Relaxed crystal structures

PtBi4 (P4/nbm), relaxed in r2SCAN+rVV10:
{"group": "P4/nbm", "origin": 2, "cell": {"a": 6.648, "c": 6.326}, "sites": [["Pt", "2a", 0.25, 0.25, 0], ["Bi", "8m", 0.0717, 0.9283, 0.2537]]}

VPtAl (F-43m), relaxed in r2SCAN+rVV10:
{"group": "F-43m", "cell": {"a": 5.839}, "sites": [["V", "4a", 0, 0, 0], ["Al", "4b", 0.5, 0.5, 0.5], ["Pt", "4c", 0.25, 0.25, 0.25]]}

Ta2OsPtSn2 (I-42d), relaxed in r2SCAN+rVV10:
{"group": "I-42d", "cell": {"a": 6.206, "c": 12.384}, "sites": [["Os", "4a", 0, 0, 0], ["Pt", "4b", 0, 0, 0.5], ["Ta", "8d", 0.242, 0.25, 0.125], ["Sn", "8d", 0.7511, 0.25, 0.125]]}

Zr2RuPtBi2 (I-42d), relaxed in r2SCAN:
{"group": "I-42d", "cell": {"a": 6.461, "c": 12.878}, "sites": [["Ru", "4a", 0, 0, 0], ["Pt", "4b", 0, 0, 0.5], ["Zr", "8d", 0.2462, 0.25, 0.125], ["Bi", "8d", 0.7591, 0.25, 0.125]]}

ScTaPt2Sn2 (I-42d), relaxed in r2SCAN:
{"group": "I-42d", "cell": {"a": 6.277, "c": 12.627}, "sites": [["Ta", "4a", 0, 0, 0], ["Sc", "4b", 0, 0, 0.5], ["Pt", "8d", 0.2307, 0.25, 0.125], ["Sn", "8c", 0, 0, 0.2554]]}

ScNbPt2Sn2 (I-42d), relaxed in r2SCAN:
{"group": "I-42d", "cell": {"a": 6.285, "c": 12.628}, "sites": [["Nb", "4a", 0, 0, 0], ["Sc", "4b", 0, 0, 0.5], ["Pt", "8d", 0.2335, 0.25, 0.125], ["Sn", "8c", 0, 0, 0.2547]]}

ScTaPt2Sn2 (I-42d), relaxed in r2SCAN+rVV10:
{"group": "I-42d", "cell": {"a": 6.257, "c": 12.588}, "sites": [["Ta", "4a", 0, 0, 0], ["Sc", "4b", 0, 0, 0.5], ["Pt", "8d", 0.2311, 0.25, 0.125], ["Sn", "8c", 0, 0, 0.2554]]}

ZrPtSn (F-43m), relaxed in PBE0:
{"group": "F-43m", "cell": {"a": 6.358}, "sites": [["Zr", "4a", 0, 0, 0], ["Sn", "4b", 0.5, 0.5, 0.5], ["Pt", "4c", 0.25, 0.25, 0.25]]}
